Relaxed surfaces of TaInSnO6 (P312)

Miller indices refer to the conventional cell with roughly a = 5.3 Å, c = 4.2 Å. A slab's termination, or an adsorbate's site, needn't be the most stable one. Unless it was free, the lattice is the bulk crystal's, which may come from another functional.

A (10-11) slab (4 In, 24 O, 4 Sn and 4 Ta atoms), relaxed in r2SCAN with the first 15 atoms held:
36
Lattice="5.2459 0 0 2.6229 6.3714 0 0 0 27.2179" pbc="T T F"
In 5.246 3.726 11.465
O 4.361 1.787 11.796
Ta 0 0 11.995
O 3.404 4.542 12.236
Sn 2.623 2.646 12.526
O 1.667 0.822 12.746
O 6.131 3.361 13.397
O 7.087 6.1 13.82
O 3.579 2.396 14.347
In 2.623 0.486 14.65
O 4.361 4.919 14.982
Ta 5.246 3.132 15.181
O 0.782 1.303 15.421
Sn 2.623 5.778 15.712
O 1.667 3.954 15.931
O 4.31 5.97 7.53
O 1.264 2.47 7.921
In 5.416 0.71 8.252
O 7.108 4.989 8.608
O 3.563 1.38 8.857
Ta 2.568 3.212 8.952
Sn 5.301 5.811 9.205
O 4.397 3.941 9.533
O 0.931 0.201 10.298
O 1.827 2.886 10.658
O 6.225 5.61 11.126
O 3.473 0.173 16.596
O 4.395 2.854 16.97
O 3.486 5.629 17.558
In 2.547 3.706 17.99
Ta 5.289 6.273 18.254
O 1.602 1.715 18.529
O 5.922 4.521 18.655
Sn 5.034 2.441 18.87
O 4.037 0.712 19.215
O 3.657 3.493 19.718
